Relaxed structures from a DFT study of the C40 TaSi2(0001) / 3.4 O atoms per nm² / C40 TaSi2(0001) junction

They can include metastable forms and reference structures, such as a clean host or a free molecule. Learned potentials proposed many of the starting structures, and made any amorphous part.

The stack (O2Si60Ta30), relaxed in r2SCAN under constraints:
92
Lattice="8.2734 0 0 -4.1367 7.1649 0 0 0 34" pbc="T T F"
Si 0.758 1.194 6.5
Si 3.379 1.194 6.5
Ta 6.205 1.194 6.5
Si -0.758 3.582 6.5
Ta 2.068 3.582 6.5
Si 4.894 3.582 6.5
Ta -2.068 5.971 6.5
Si 0.758 5.971 6.5
Si 3.379 5.971 6.5
Ta 4.137 0 8.686
Si 1.413 0.059 8.686
Si 2.724 2.329 8.686
Ta 0 2.388 8.686
Si 5.55 2.447 8.686
Si -1.413 4.718 8.686
Si 1.413 4.836 8.686
Ta 4.137 4.777 8.686
Si 2.724 7.106 8.686
Ta 0.001 0.002 10.881
Si 2.716 0.04 10.876
Si 1.418 2.337 10.871
Si -1.409 2.442 10.868
Ta 4.139 2.369 10.87
Si -2.719 4.727 10.869
Ta -0.003 4.781 10.874
Si 2.716 4.83 10.863
Si 1.42 7.122 10.856
Ta 2.073 3.571 13.047
Si 4.907 3.558 13.021
Si 0.764 6.015 13.039
Si 0.748 1.212 13.078
Si 3.373 1.176 13.079
Ta 6.203 1.21 13.057
Si -0.76 3.579 13.066
Ta -2.105 5.97 13.085
Si 3.335 5.975 13.055
Si 1.05 4.769 15.132
Ta 4.19 4.783 15.096
Si 1.415 0.106 15.273
Si 6.894 0.111 15.283
Si 2.746 2.294 15.278
Ta 0.004 2.409 15.314
Si 5.532 2.46 15.298
Si -1.471 4.726 15.331
Ta -0.001 7.161 15.31
O 2.401 4.743 16.132
O 4.333 5.201 17.149
Si 2.682 0.043 17.538
Ta 4.177 2.264 17.548
Si 1.449 2.374 17.524
Si 6.863 2.387 17.504
Si 1.393 7.124 17.517
Ta -0.006 0.108 17.571
Ta -0.133 4.831 17.585
Si -2.581 4.475 17.836
Si 2.623 5.048 17.785
Si 0.766 1.247 19.769
Si 3.372 1.211 19.776
Ta 6.191 1.223 19.76
Si 4.805 3.548 19.83
Si -0.748 3.596 19.793
Ta 2.061 3.62 19.751
Ta -2.052 6.003 19.828
Si 0.72 5.998 19.79
Si 3.435 6.079 19.86
Ta 4.113 0.027 21.977
Si 1.398 0.087 21.998
Ta -0.012 2.409 21.98
Si 2.706 2.365 21.983
Si 5.55 2.454 21.988
Si -1.435 4.731 21.986
Ta 4.121 4.801 21.995
Si 1.403 4.853 21.972
Si 2.689 7.153 21.989
Ta -0.016 0.027 24.169
Si 2.708 0.086 24.169
Si 1.397 2.356 24.169
Ta 4.121 2.415 24.169
Si -1.429 2.474 24.169
Si -2.739 4.744 24.169
Ta -0.016 4.804 24.169
Si 2.708 4.863 24.169
Si 1.397 7.133 24.169
Si 0.742 1.221 26.354
Si 3.363 1.221 26.354
Ta 6.189 1.221 26.354
Si -0.773 3.609 26.354
Ta 2.053 3.609 26.354
Si 4.879 3.609 26.354
Ta -2.084 5.998 26.354
Si 0.742 5.998 26.354
Si 3.363 5.998 26.354

The stack (O2Si60Ta30), relaxed in r2SCAN under constraints:
92
Lattice="8.2734 0 0 -4.1367 7.1649 0 0 0 34" pbc="T T F"
Si 0.758 1.194 6.5
Si 3.379 1.194 6.5
Ta 6.205 1.194 6.5
Si -0.758 3.582 6.5
Ta 2.068 3.582 6.5
Si 4.894 3.582 6.5
Ta -2.068 5.971 6.5
Si 0.758 5.971 6.5
Si 3.379 5.971 6.5
Ta 4.137 0 8.686
Si 1.413 0.059 8.686
Si 2.724 2.329 8.686
Ta 0 2.388 8.686
Si 5.55 2.447 8.686
Si -1.413 4.718 8.686
Si 1.413 4.836 8.686
Ta 4.137 4.777 8.686
Si 2.724 7.106 8.686
Ta -0.002 0.003 10.867
Si 2.709 0.048 10.867
Si 1.416 2.323 10.87
Ta 4.135 2.396 10.871
Si 6.855 2.446 10.877
Si -2.712 4.738 10.875
Ta -0.001 4.772 10.871
Si 2.723 4.832 10.853
Si 1.417 7.116 10.868
Si 3.438 1.165 13.033
Ta 2.057 3.59 13.03
Si 0.762 5.943 13.045
Si 3.381 5.978 13.042
Si 0.715 1.214 13.071
Ta 6.191 1.206 13.085
Si -0.733 3.567 13.083
Si 4.897 3.614 13.052
Ta -2.061 5.993 13.101
Si 2.562 2.114 15.066
Ta 4.166 4.879 15.241
Ta -0.082 6.98 15.183
Si 2.799 7.063 15.206
Si 1.372 0.017 15.327
Si 5.625 2.397 15.279
Si -1.437 4.677 15.317
Si 1.463 4.804 15.313
Ta 0.007 2.42 15.361
O 3.959 2.867 15.727
O 5.01 1.11 16.544
Ta -0.026 0.081 17.517
Si 2.654 0.112 17.546
Ta 0.017 4.903 17.521
Si 1.407 2.387 17.565
Si -1.353 2.62 17.626
Si -2.724 4.823 17.557
Si 2.747 4.896 17.553
Si 1.532 7.088 17.604
Ta 4.108 2.563 17.806
Si 0.736 1.282 19.759
Si 3.369 1.263 19.809
Ta 6.206 1.302 19.78
Si -0.727 3.708 19.778
Ta 2.089 3.66 19.772
Si 4.931 3.704 19.849
Ta -2.077 6.07 19.779
Si 0.741 6.056 19.785
Si 3.389 6.082 19.769
Ta 4.138 0.087 21.975
Si 6.858 0.051 21.973
Si 1.415 0.155 21.971
Si 2.719 2.427 21.974
Ta 0 2.49 21.97
Si 5.558 2.536 21.988
Si -1.412 4.828 21.977
Si 1.422 4.922 21.975
Ta 4.135 4.888 21.979
Si 5.551 0.042 24.16
Ta 0.001 0.101 24.16
Si 2.725 0.16 24.16
Si 1.414 2.43 24.16
Si -1.412 2.548 24.16
Ta 4.138 2.489 24.16
Si -2.723 4.818 24.16
Ta 0.001 4.877 24.16
Si 2.725 4.936 24.16
Si 0.759 1.295 26.346
Si 3.38 1.295 26.346
Ta 6.206 1.295 26.346
Si -0.757 3.683 26.346
Ta 2.069 3.683 26.346
Si 4.895 3.683 26.346
Ta -2.067 6.071 26.346
Si 0.759 6.071 26.346
Si 3.38 6.071 26.346

The stack (O2Si60Ta30), relaxed in r2SCAN under constraints:
92
Lattice="8.2734 0 0 -4.1367 7.1649 0 0 0 34" pbc="T T F"
Si 0.758 1.194 6.5
Si 3.379 1.194 6.5
Ta 6.205 1.194 6.5
Si -0.758 3.582 6.5
Ta 2.068 3.582 6.5
Si 4.894 3.582 6.5
Ta -2.068 5.971 6.5
Si 0.758 5.971 6.5
Si 3.379 5.971 6.5
Ta 4.137 0 8.686
Si 1.413 0.059 8.686
Si 2.724 2.329 8.686
Ta 0 2.388 8.686
Si 5.55 2.447 8.686
Si -1.413 4.718 8.686
Si 1.413 4.836 8.686
Ta 4.137 4.777 8.686
Si 2.724 7.106 8.686
Ta 0.001 0.014 10.871
Si 2.721 0.05 10.873
Si 1.421 2.344 10.871
Ta 4.134 2.377 10.867
Si 6.86 2.437 10.868
Si -2.717 4.729 10.858
Ta 0 4.776 10.876
Si 2.718 4.839 10.872
Si 1.414 7.11 10.875
Si 4.93 3.561 12.997
Si 3.368 6.002 13.037
Si 0.74 1.209 13.061
Si 3.388 1.184 13.077
Ta 6.196 1.196 13.067
Si -0.728 3.558 13.068
Ta 2.088 3.606 13.074
Ta -2.068 5.964 13.066
Si 0.735 5.984 13.087
Ta 4.107 4.702 15.04
Si 1.532 0.178 15.242
Si -1.354 4.645 15.22
Ta 4.11 0.019 15.329
Ta 0.016 2.362 15.325
Si 2.746 2.37 15.292
Si 5.548 2.442 15.288
Si 1.406 4.879 15.281
Si 2.653 7.154 15.3
O -3.265 6.156 16.302
O 3.958 4.399 17.119
Si 5.508 0.083 17.518
Si 1.462 2.461 17.533
Si -1.438 2.588 17.529
Ta 0.006 4.846 17.484
Si 2.798 0.202 17.64
Ta 4.165 2.386 17.604
Si -2.649 4.868 17.566
Ta -0.083 0.285 17.663
Si 2.561 5.152 17.779
Ta 6.211 1.273 19.745
Si 0.761 1.322 19.801
Si 3.38 1.288 19.804
Si -0.733 3.698 19.763
Ta 2.056 3.676 19.815
Si 4.896 3.651 19.794
Ta -2.083 6.06 19.761
Si 0.714 6.051 19.775
Si 3.437 6.1 19.812
Si 1.416 0.15 21.977
Ta 4.134 0.097 21.979
Si 6.845 0.053 21.979
Si 2.722 2.433 21.992
Ta -0.002 2.494 21.975
Si 5.56 2.528 21.97
Si -1.419 4.82 21.968
Si 1.415 4.942 21.976
Ta 4.134 4.869 21.975
Si 5.549 0.041 24.16
Ta -0.001 0.101 24.16
Si 2.723 0.16 24.16
Si 1.412 2.43 24.16
Si -1.414 2.548 24.16
Ta 4.136 2.489 24.16
Si -2.725 4.818 24.16
Ta -0.001 4.877 24.16
Si 2.723 4.936 24.16
Si 0.757 1.295 26.346
Si 3.378 1.295 26.346
Ta 6.204 1.295 26.346
Si -0.759 3.683 26.346
Ta 2.067 3.683 26.346
Si 4.893 3.683 26.346
Ta -2.069 6.071 26.346
Si 0.757 6.071 26.346
Si 3.378 6.071 26.346

The stack (O2Si60Ta30), relaxed in r2SCAN under constraints:
92
Lattice="8.2734 0 0 -4.1367 7.1649 0 0 0 34" pbc="T T F"
Si 0.758 1.194 6.5
Si 3.379 1.194 6.5
Ta 6.205 1.194 6.5
Si -0.758 3.582 6.5
Ta 2.068 3.582 6.5
Si 4.894 3.582 6.5
Ta -2.068 5.971 6.5
Si 0.758 5.971 6.5
Si 3.379 5.971 6.5
Ta 4.137 0 8.686
Si 1.413 0.059 8.686
Si 2.724 2.329 8.686
Ta 0 2.388 8.686
Si 5.55 2.447 8.686
Si -1.413 4.718 8.686
Si 1.413 4.836 8.686
Ta 4.137 4.777 8.686
Si 2.724 7.106 8.686
Ta 0.001 0.014 10.871
Si 2.721 0.05 10.873
Si 1.421 2.344 10.871
Ta 4.134 2.377 10.867
Si 6.86 2.437 10.868
Si -2.717 4.729 10.858
Ta -0.001 4.776 10.876
Si 2.718 4.839 10.872
Si 1.414 7.11 10.875
Si 4.93 3.561 12.997
Si 3.368 6.002 13.037
Si 0.74 1.209 13.061
Si 3.388 1.183 13.077
Ta 6.196 1.196 13.067
Si -0.728 3.558 13.068
Ta 2.089 3.606 13.074
Ta -2.068 5.963 13.066
Si 0.735 5.983 13.087
Ta 4.107 4.702 15.04
Si 1.532 0.177 15.242
Si -1.354 4.645 15.22
Ta 4.11 0.019 15.329
Ta 0.016 2.362 15.325
Si 2.747 2.37 15.292
Si 5.548 2.442 15.288
Si 1.406 4.879 15.281
Si 2.653 7.153 15.3
O -3.264 6.156 16.302
O 3.958 4.398 17.119
Si 5.508 0.083 17.518
Si 1.462 2.461 17.533
Si -1.438 2.588 17.529
Ta 0.006 4.846 17.484
Si 2.798 0.202 17.64
Ta 4.165 2.386 17.605
Si -2.649 4.868 17.567
Ta -0.083 0.285 17.663
Si 2.562 5.151 17.78
Ta 6.212 1.272 19.745
Si 0.761 1.322 19.801
Si 3.38 1.287 19.804
Si -0.733 3.698 19.763
Ta 2.056 3.675 19.816
Si 4.896 3.651 19.794
Ta -2.083 6.06 19.761
Si 0.715 6.051 19.775
Si 3.438 6.1 19.812
Si 1.416 0.15 21.977
Ta 4.134 0.097 21.979
Si 6.845 0.053 21.979
Si 2.722 2.433 21.992
Ta -0.002 2.494 21.975
Si 5.561 2.528 21.97
Si -1.419 4.819 21.968
Si 1.415 4.942 21.976
Ta 4.135 4.869 21.975
Si 5.549 0.041 24.16
Ta -0.001 0.1 24.16
Si 2.723 0.159 24.16
Si 1.412 2.43 24.16
Si -1.414 2.548 24.16
Ta 4.136 2.489 24.16
Si -2.724 4.818 24.16
Ta -0.001 4.877 24.16
Si 2.723 4.936 24.16
Si 0.757 1.295 26.346
Si 3.378 1.295 26.346
Ta 6.204 1.295 26.346
Si -0.758 3.683 26.346
Ta 2.068 3.683 26.346
Si 4.894 3.683 26.346
Ta -2.069 6.071 26.346
Si 0.757 6.071 26.346
Si 3.378 6.071 26.346

The stack (O2Si60Ta30), relaxed in r2SCAN under constraints:
92
Lattice="8.2734 0 0 -4.1367 7.1649 0 0 0 34" pbc="T T F"
Si 0.758 1.194 6.5
Si 3.379 1.194 6.5
Ta 6.205 1.194 6.5
Si -0.758 3.582 6.5
Ta 2.068 3.582 6.5
Si 4.894 3.582 6.5
Ta -2.068 5.971 6.5
Si 0.758 5.971 6.5
Si 3.379 5.971 6.5
Ta 4.137 0 8.686
Si 1.413 0.059 8.686
Si 2.724 2.329 8.686
Ta 0 2.388 8.686
Si 5.55 2.447 8.686
Si -1.413 4.718 8.686
Si 1.413 4.836 8.686
Ta 4.137 4.777 8.686
Si 2.724 7.106 8.686
Ta 0.001 0.004 10.888
Si 2.716 0.051 10.868
Si 1.42 2.34 10.881
Ta 4.141 2.397 10.861
Si 6.856 2.434 10.879
Si -2.716 4.73 10.874
Ta -0.002 4.749 10.864
Si 2.728 4.811 10.877
Si 1.42 7.118 10.858
Si 3.389 1.187 12.979
Si 0.803 5.909 12.962
Ta 6.166 1.197 13.082
Si 0.719 1.255 13.104
Si -0.79 3.592 13.087
Ta 2.08 3.555 13.119
Si 4.852 3.614 13.073
Ta -2.085 5.986 13.059
Si 3.402 5.957 13.074
Ta 0.114 7.055 15.03
Si 1.11 0.106 15.221
Si 5.609 2.601 15.305
Ta 4.126 4.8 15.346
Si -1.421 4.86 15.32
Si 1.373 4.884 15.315
Si 2.71 7.087 15.273
Ta -0.115 2.507 15.362
Si 2.516 2.635 15.506
O 2.599 0.87 15.662
O 4.867 1.396 16.367
Ta -0.091 0.207 17.566
Si 5.506 0.155 17.566
Si 1.288 2.54 17.619
Si -2.765 4.991 17.577
Ta -0.068 5.1 17.565
Si 2.662 5.054 17.579
Si -1.422 2.764 17.659
Si 2.631 0.313 17.767
Ta 4.006 2.751 17.76
Si 0.65 1.412 19.812
Ta 6.132 1.441 19.789
Ta 2.009 3.808 19.801
Si -0.809 3.861 19.812
Si 0.671 6.199 19.825
Si 3.302 6.226 19.806
Si 3.311 1.441 19.865
Si 4.839 3.844 19.855
Ta -2.159 6.204 19.87
Ta 4.06 0.237 22.017
Si 6.778 0.199 22.005
Si 1.335 0.312 22.023
Ta -0.083 2.636 22.005
Si 2.637 2.583 22.015
Si 5.474 2.681 22.011
Si -1.493 4.963 22.03
Ta 4.055 5.03 22.013
Si 1.342 5.069 22.011
Ta -0.08 0.25 24.2
Si 5.47 0.19 24.2
Si 2.644 0.309 24.2
Si 1.333 2.579 24.2
Ta 4.057 2.638 24.2
Si -1.493 2.697 24.2
Si -2.804 4.967 24.2
Ta -0.08 5.026 24.2
Si 2.644 5.085 24.2
Si 0.678 1.444 26.385
Si 3.299 1.444 26.385
Ta 6.125 1.444 26.385
Si -0.838 3.832 26.385
Ta 1.988 3.832 26.385
Si 4.815 3.832 26.385
Ta -2.148 6.22 26.385
Si 0.678 6.22 26.385
Si 3.299 6.22 26.385

The stack (O2Si60Ta30), relaxed in r2SCAN under constraints:
92
Lattice="8.2734 0 0 -4.1367 7.1649 0 0 0 34" pbc="T T F"
Si 0.758 1.194 6.5
Si 3.379 1.194 6.5
Ta 6.205 1.194 6.5
Si -0.758 3.582 6.5
Ta 2.068 3.582 6.5
Si 4.894 3.582 6.5
Ta -2.068 5.971 6.5
Si 0.758 5.971 6.5
Si 3.379 5.971 6.5
Ta 4.137 0 8.686
Si 1.413 0.059 8.686
Si 2.724 2.329 8.686
Ta 0 2.388 8.686
Si 5.55 2.447 8.686
Si -1.413 4.718 8.686
Si 1.413 4.836 8.686
Ta 4.137 4.777 8.686
Si 2.724 7.106 8.686
Si 6.845 2.431 10.847
Si 2.724 0.06 10.861
Si 1.418 2.349 10.88
Ta 4.137 2.396 10.882
Si -2.715 4.726 10.851
Ta 0.001 4.77 10.877
Si 2.72 4.817 10.884
Si 1.415 7.106 10.862
Ta 4.135 7.163 10.88
Ta 6.204 1.165 13.034
Si -0.79 3.52 13.019
Ta -2.08 5.999 13.032
Si 0.772 1.2 13.056
Si 3.372 1.188 13.063
Ta 2.066 3.585 13.121
Si 4.918 3.635 13.058
Si 0.765 5.983 13.057
Si 3.378 5.955 13.082
Si -1.025 4.861 15.015
Si 5.158 2.322 15.097
Ta 0.061 2.4 15.21
Ta 4.134 0.017 15.311
Si 1.381 0.075 15.286
Si 1.441 4.845 15.341
Ta 4.098 4.77 15.301
Si 2.747 7.094 15.278
Si 2.662 2.333 15.36
O 6.454 2.459 16.145
O -2.113 4.756 16.291
Si 2.69 0.079 17.545
Si 1.324 2.332 17.545
Si 2.672 4.859 17.544
Si 1.38 7.136 17.536
Ta 4.005 2.431 17.618
Ta -0.024 4.794 17.575
Ta 4.106 7.162 17.555
Si -1.283 2.422 17.748
Si 5.287 4.733 17.758
Ta 2.01 3.591 19.736
Si 0.705 1.196 19.777
Si 3.309 1.202 19.775
Ta 6.131 1.2 19.778
Si 4.833 3.545 19.843
Si -0.817 3.638 19.826
Ta -2.114 5.984 19.778
Si 0.708 5.983 19.754
Si 3.327 5.993 19.781
Ta 4.081 0.009 21.963
Si 1.356 0.06 21.976
Ta -0.054 2.396 21.975
Si 2.659 2.354 21.969
Si 5.501 2.438 21.995
Si -1.477 4.742 21.988
Si 1.358 4.833 21.966
Ta 4.073 4.79 21.975
Si 2.666 7.122 21.977
Ta 8.215 0.009 24.16
Si 2.665 0.068 24.16
Si 1.354 2.338 24.16
Ta 4.078 2.397 24.16
Si 6.802 2.456 24.16
Si 5.491 4.726 24.16
Ta -0.059 4.786 24.16
Si 2.665 4.845 24.16
Si 1.354 7.115 24.16
Si 0.699 1.203 26.346
Si 3.32 1.203 26.346
Ta 6.146 1.203 26.346
Si -0.816 3.591 26.346
Ta 2.01 3.591 26.346
Si 4.836 3.591 26.346
Ta -2.127 5.98 26.346
Si 0.699 5.98 26.346
Si 3.32 5.98 26.346

The stack (O2Si60Ta30), relaxed in r2SCAN under constraints:
92
Lattice="8.2734 0 0 -4.1367 7.1649 0 0 0 34" pbc="T T F"
Si 0.758 1.194 6.5
Si 3.379 1.194 6.5
Ta 6.205 1.194 6.5
Si -0.758 3.582 6.5
Ta 2.068 3.582 6.5
Si 4.894 3.582 6.5
Ta -2.068 5.971 6.5
Si 0.758 5.971 6.5
Si 3.379 5.971 6.5
Ta 4.137 0 8.686
Si 1.413 0.059 8.686
Si 2.724 2.329 8.686
Ta 0 2.388 8.686
Si 5.55 2.447 8.686
Si -1.413 4.718 8.686
Si 1.413 4.836 8.686
Ta 4.137 4.777 8.686
Si 2.724 7.106 8.686
Ta -0.01 0.031 10.866
Si 2.709 0.047 10.852
Si 1.419 2.356 10.876
Ta 4.14 2.394 10.891
Si 6.859 2.446 10.855
Si -2.72 4.751 10.855
Ta -0.001 4.779 10.888
Si 2.724 4.826 10.865
Si 1.41 7.115 10.862
Si 3.239 1.172 12.983
Ta 6.267 1.16 13.015
Si 4.865 3.717 13.003
Si 0.784 5.969 13.044
Si 0.743 1.222 13.081
Si -0.763 3.587 13.104
Ta 2.081 3.596 13.103
Si 3.425 5.945 13.057
Ta -2.054 5.99 13.058
O 5.152 1.721 14.617
Ta 4.119 0.026 15.14
Si 2.947 7.067 15.224
Si 1.426 0.104 15.301
Ta 0.037 2.436 15.336
Si -1.321 4.811 15.256
Ta 4.167 4.783 15.321
Si 1.449 4.907 15.328
Si 2.683 2.413 15.363
Si 5.76 2.82 15.682
O 4.973 0.864 16.799
Si 2.67 0.078 17.539
Ta 0.019 4.876 17.548
Si 2.755 4.861 17.517
Ta 0.037 0.072 17.552
Si 1.426 2.406 17.573
Si -2.712 4.848 17.59
Si -1.255 2.533 17.698
Ta 4.132 2.554 17.664
Si 1.622 7.004 17.816
Si 0.798 1.276 19.789
Si 3.448 1.268 19.786
Si -0.703 3.707 19.812
Ta 2.126 3.669 19.769
Si 4.951 3.685 19.807
Si 0.749 6.028 19.833
Ta -2.039 6.067 19.802
Si 3.442 6.071 19.796
Ta 6.273 1.299 19.853
Si 6.902 0.028 22.001
Si 1.463 0.149 21.992
Ta 4.18 0.09 21.991
Si 2.767 2.424 21.975
Ta 0.045 2.483 21.985
Si 5.59 2.541 22.009
Si -1.377 4.824 22.003
Si 1.469 4.908 21.999
Ta 4.18 4.868 21.986
Si 5.594 0.033 24.178
Ta 0.044 0.093 24.178
Si 2.767 0.152 24.178
Si 1.457 2.422 24.178
Si -1.369 2.54 24.178
Ta 4.18 2.481 24.178
Si -2.68 4.81 24.178
Ta 0.044 4.869 24.178
Si 2.767 4.928 24.178
Si 0.802 1.287 26.363
Si 3.423 1.287 26.363
Ta 6.249 1.287 26.363
Si -0.714 3.675 26.363
Ta 2.112 3.675 26.363
Si 4.938 3.675 26.363
Ta -2.025 6.063 26.363
Si 0.802 6.063 26.363
Si 3.423 6.063 26.363

The stack (O2Si58Ta29), relaxed in r2SCAN under constraints:
89
Lattice="8.2734 0 0 -4.1367 7.1649 0 0 0 34" pbc="T T F"
Si 0.758 1.194 6.5
Si 3.379 1.194 6.5
Ta 6.205 1.194 6.5
Si -0.758 3.582 6.5
Ta 2.068 3.582 6.5
Si 4.894 3.582 6.5
Ta -2.068 5.971 6.5
Si 0.758 5.971 6.5
Si 3.379 5.971 6.5
Ta 4.137 0 8.686
Si 1.413 0.059 8.686
Si 2.724 2.329 8.686
Ta 0 2.388 8.686
Si 5.55 2.447 8.686
Si -1.413 4.718 8.686
Si 1.413 4.836 8.686
Ta 4.137 4.777 8.686
Si 2.724 7.106 8.686
Si 2.719 0.038 10.885
Si 1.413 2.318 10.861
Ta 4.138 2.389 10.879
Si -1.415 2.452 10.868
Si -2.722 4.735 10.888
Ta -0.007 4.774 10.88
Si 2.729 4.839 10.867
Si 1.412 7.11 10.866
Ta -4.131 7.164 10.881
Ta 6.21 1.195 13.042
Ta 2.06 3.573 13.02
Si 0.726 1.23 13.081
Si 3.346 1.183 13.05
Si -0.733 3.548 13.082
Si 4.931 3.59 13.061
Ta -2.066 5.97 13.121
Si 0.786 5.965 13.052
Si 3.348 5.976 13.069
Ta 4.131 0.038 15.189
Si 2.809 2.421 15.224
Ta 4.156 4.742 15.197
Si 1.431 4.827 15.238
Ta 0 2.397 15.332
Si 5.454 2.351 15.252
Si -1.122 4.795 15.312
Si 2.713 7.121 15.316
Si -3.009 7.158 15.295
Ta 2.039 1.206 17.412
Si 4.82 1.221 17.411
Si 3.32 3.526 17.383
Ta 6.199 3.588 17.407
Si -3.252 5.918 17.412
Si -0.791 6.059 17.423
O 0.04 2.426 17.455
O 2.314 4.711 18.162
Ta -0.027 2.362 19.495
Si -2.973 7.162 19.543
Si 6.859 0.01 19.644
Si 2.858 2.326 19.629
Si 5.48 2.359 19.587
Si -1.216 4.754 19.553
Ta 4.134 4.752 19.645
Si 1.357 4.877 19.582
Ta 0.025 7.163 19.658
Ta -2.074 5.969 21.72
Si 0.651 1.173 21.774
Si 3.479 1.24 21.804
Ta 6.207 1.215 21.835
Si 4.802 3.531 21.794
Si -0.642 3.603 21.781
Ta 2.064 3.588 21.774
Si 0.65 5.929 21.837
Si 3.474 6.041 21.794
Si -0.65 1.13 23.977
Ta 2.074 1.189 23.977
Si 4.798 1.248 23.977
Si 3.487 3.518 23.977
Ta -2.063 3.577 23.977
Si 0.661 3.636 23.977
Si -0.65 5.906 23.977
Si -3.476 6.024 23.977
Ta 2.074 5.965 23.977
Ta 0.006 2.383 26.163
Si 2.832 2.383 26.163
Si 5.453 2.383 26.163
Si -1.305 4.771 26.163
Si 1.316 4.771 26.163
Ta 4.142 4.771 26.163
Si -2.82 7.16 26.163
Ta 0.006 7.16 26.163
Si 2.832 7.16 26.163

The stack (O2Si60Ta30), relaxed in r2SCAN under constraints:
92
Lattice="8.2734 0 0 -4.1367 7.1649 0 0 0 34" pbc="T T F"
Si 0.758 1.194 6.5
Si 3.379 1.194 6.5
Ta 6.205 1.194 6.5
Si -0.758 3.582 6.5
Ta 2.068 3.582 6.5
Si 4.894 3.582 6.5
Ta -2.068 5.971 6.5
Si 0.758 5.971 6.5
Si 3.379 5.971 6.5
Ta 4.137 0 8.686
Si 1.413 0.059 8.686
Si 2.724 2.329 8.686
Ta 0 2.388 8.686
Si 5.55 2.447 8.686
Si -1.413 4.718 8.686
Si 1.413 4.836 8.686
Ta 4.137 4.777 8.686
Si 2.724 7.106 8.686
Ta 0 0.015 10.869
Si 2.715 0.047 10.869
Si 1.417 2.343 10.883
Ta 4.138 2.373 10.884
Si -1.408 2.457 10.868
Si -2.721 4.714 10.87
Ta 0.001 4.78 10.868
Si 2.718 4.826 10.868
Si 1.41 7.099 10.865
Ta 6.22 1.19 13.014
Ta -2.103 5.959 13.05
Si 3.345 5.973 13.008
Si 0.749 1.233 13.083
Si 3.395 1.156 13.069
Si -0.741 3.568 13.085
Ta 2.085 3.59 13.073
Si 4.905 3.571 13.056
Si 0.745 5.994 13.085
Ta 4.18 4.888 15.098
Si 2.651 2.177 15.281
Si 5.674 2.338 15.268
Si -1.367 4.76 15.344
Si 1.278 4.84 15.329
Si -2.806 7.16 15.33
Si 2.757 7.16 15.315
Ta 0.037 2.426 15.389
Ta -0.05 7.16 15.37
O 3.432 3.321 16.319
O 4.335 5.148 17.21
Si 0.695 1.115 17.626
Ta 6.129 1.161 17.639
Si -0.905 3.533 17.622
Si 4.803 3.453 17.649
Si 0.625 5.936 17.576
Si 3.242 1.063 17.715
Ta -2.076 5.941 17.714
Ta 1.837 3.504 17.753
Si 2.986 5.965 17.886
Ta 4.054 2.356 19.848
Ta -0.071 4.753 19.841
Si 1.171 2.34 19.893
Si 6.882 2.338 19.861
Si 2.742 4.686 19.908
Si 5.387 4.757 19.906
Si -1.36 7.117 19.892
Ta 4.037 7.146 19.92
Si 1.213 7.151 19.877
Si 4.707 1.112 22.075
Ta 1.987 1.157 22.067
Si 7.534 1.215 22.084
Si 0.565 3.495 22.074
Ta 6.122 3.538 22.069
Si 3.405 3.589 22.084
Ta 1.986 5.936 22.067
Si 4.705 5.87 22.081
Si -0.731 5.98 22.077
Si 3.397 1.095 24.261
Si 0.571 1.213 24.261
Ta 6.121 1.154 24.261
Si -0.739 3.483 24.261
Ta 1.984 3.542 24.261
Si 4.708 3.601 24.261
Ta -2.152 5.93 24.261
Si 3.397 5.871 24.261
Si 0.571 5.99 24.261
Si 1.227 2.348 26.447
Ta 4.053 2.348 26.447
Si 6.879 2.348 26.447
Ta -0.084 4.736 26.447
Si 2.742 4.736 26.447
Si 5.363 4.736 26.447
Si -1.395 7.125 26.447
Si 1.227 7.125 26.447
Ta 4.053 7.125 26.447

The stack (O2Si60Ta30), relaxed in r2SCAN under constraints:
92
Lattice="8.2734 0 0 -4.1367 7.1649 0 0 0 34" pbc="T T F"
Si 0.758 1.194 6.5
Si 3.379 1.194 6.5
Ta 6.205 1.194 6.5
Si -0.758 3.582 6.5
Ta 2.068 3.582 6.5
Si 4.894 3.582 6.5
Ta -2.068 5.971 6.5
Si 0.758 5.971 6.5
Si 3.379 5.971 6.5
Ta 4.137 0 8.686
Si 1.413 0.059 8.686
Si 2.724 2.329 8.686
Ta 0 2.388 8.686
Si 5.55 2.447 8.686
Si -1.413 4.718 8.686
Si 1.413 4.836 8.686
Ta 4.137 4.777 8.686
Si 2.724 7.106 8.686
Si 2.729 0.069 10.848
Si 6.832 2.408 10.837
Si 1.417 2.341 10.869
Ta 4.133 2.406 10.867
Si -2.722 4.717 10.866
Ta 0.002 4.78 10.879
Si 2.715 4.825 10.87
Si 1.421 7.136 10.867
Ta 4.135 7.162 10.89
Si -0.811 3.507 12.936
Ta -2.086 6.002 13.015
Si 0.685 6.116 12.997
Si 0.77 1.197 13.072
Si 3.404 1.193 13.075
Ta 6.208 1.206 13.099
Ta 2.097 3.558 13.056
Si 4.864 3.596 13.072
Si 3.371 5.968 13.112
O 1.004 4.136 14.706
Si -1.599 4.509 14.982
Si 6.971 0.018 15.275
Si 1.446 0.079 15.298
Ta 4.17 0.074 15.337
Si 2.87 2.332 15.321
Ta 0.065 2.376 15.272
Si 5.612 2.395 15.386
Ta 4.209 4.8 15.363
Si 1.692 5.174 15.762
O -0.587 5.357 15.946
Si 5.602 0.029 17.604
Ta 0.057 0.063 17.552
Si 2.756 0.225 17.633
Si 1.459 2.424 17.557
Ta 4.217 2.429 17.591
Si -1.33 2.507 17.55
Si -2.723 4.747 17.637
Si 2.931 4.836 17.716
Ta 0.082 4.829 17.797
Si 0.836 1.244 19.775
Si 3.462 1.27 19.807
Ta 6.286 1.258 19.788
Ta 2.122 3.632 19.817
Si 4.969 3.632 19.807
Ta -1.959 6.027 19.778
Si 3.472 6.06 19.824
Si -0.691 3.616 19.857
Si 0.869 6.053 19.85
Si 6.94 0.019 22.003
Si 1.498 0.107 21.99
Ta 4.215 0.067 21.998
Ta 0.088 2.436 21.999
Si 2.803 2.396 22.007
Si 5.634 2.496 22.002
Si -1.335 4.79 22.002
Ta 4.224 4.839 21.994
Si 1.504 4.886 22.012
Ta 0.083 0.057 24.186
Si 2.807 0.116 24.186
Si 1.496 2.387 24.186
Ta 4.22 2.446 24.186
Si -1.33 2.505 24.186
Si -2.64 4.775 24.186
Ta 0.083 4.834 24.186
Si 2.807 4.893 24.186
Si 1.496 7.163 24.186
Si 0.841 1.252 26.372
Si 3.462 1.252 26.372
Ta 6.288 1.252 26.372
Si -0.675 3.64 26.372
Ta 2.152 3.64 26.372
Si 4.978 3.64 26.372
Ta -1.985 6.028 26.372
Si 0.841 6.028 26.372
Si 3.462 6.028 26.372
